Relaxed structures: MgBr2 on PtO2

In the stack, the two sheets are strained by up to about 3% to share a cell.

The stack (Br18Mg9O26Pt13), relaxed in r2SCAN+rVV10:
66
Lattice="11.3555 0 0 -5.6778 9.8342 0 0 0 21.9672" pbc="T T F"
O 6.551 0.248 7.018
O 3.488 1.003 7.015
O 0.432 1.76 7.02
O 8.737 2.516 7.018
O 5.678 3.273 7.01
O 2.616 4.034 7.012
O -0.437 4.788 7.019
O 7.864 5.544 7.016
O 4.805 6.306 7.013
O 1.745 7.062 7.018
O -1.312 7.813 7.02
O -4.371 8.572 7.019
O 3.931 9.33 7.021
Pt 8.297 0.753 7.95
Pt 5.238 1.51 7.941
Pt 2.18 2.267 7.943
Pt 7.424 3.778 7.942
Pt 4.367 4.537 7.935
Pt 1.31 5.295 7.946
Pt 6.551 6.805 7.945
Pt 3.494 7.564 7.947
Pt -2.624 9.074 7.949
Pt -0.874 3.023 7.95
Pt -1.747 6.048 7.95
Pt 0.434 8.319 7.951
Pt 5.676 9.832 7.952
O 1.746 0.505 8.877
O 10.042 1.258 8.881
O 6.98 2.014 8.869
O 3.928 2.776 8.859
O 0.875 3.533 8.874
O -2.186 4.281 8.876
O 6.114 5.035 8.862
O 3.062 5.798 8.866
O 0 6.554 8.88
O -3.058 7.307 8.878
O 5.244 8.062 8.877
O 2.182 8.822 8.879
O -0.879 9.582 8.875
Br 0.314 2.351 11.941
Br 7.893 2.363 11.948
Br -1.578 5.638 11.941
Br 2.197 5.632 11.95
Br -3.472 8.911 11.941
Br 0.317 8.912 11.942
Br 4.094 8.916 11.938
Br 4.101 2.349 11.958
Br 5.987 5.642 11.956
Mg 0.31 0.178 13.465
Mg 4.093 0.174 13.468
Mg 7.881 0.179 13.465
Mg -1.581 3.457 13.466
Mg 2.201 3.455 13.468
Mg 5.982 3.451 13.466
Mg -3.477 6.733 13.466
Mg 0.31 6.735 13.466
Mg 4.091 6.733 13.465
Br 2.206 1.266 14.985
Br 5.993 1.265 14.984
Br 9.778 1.266 14.985
Br 0.313 4.544 14.985
Br 4.098 4.544 14.985
Br 7.883 4.544 14.983
Br -1.579 7.822 14.983
Br 2.208 7.823 14.984
Br 5.991 7.825 14.983
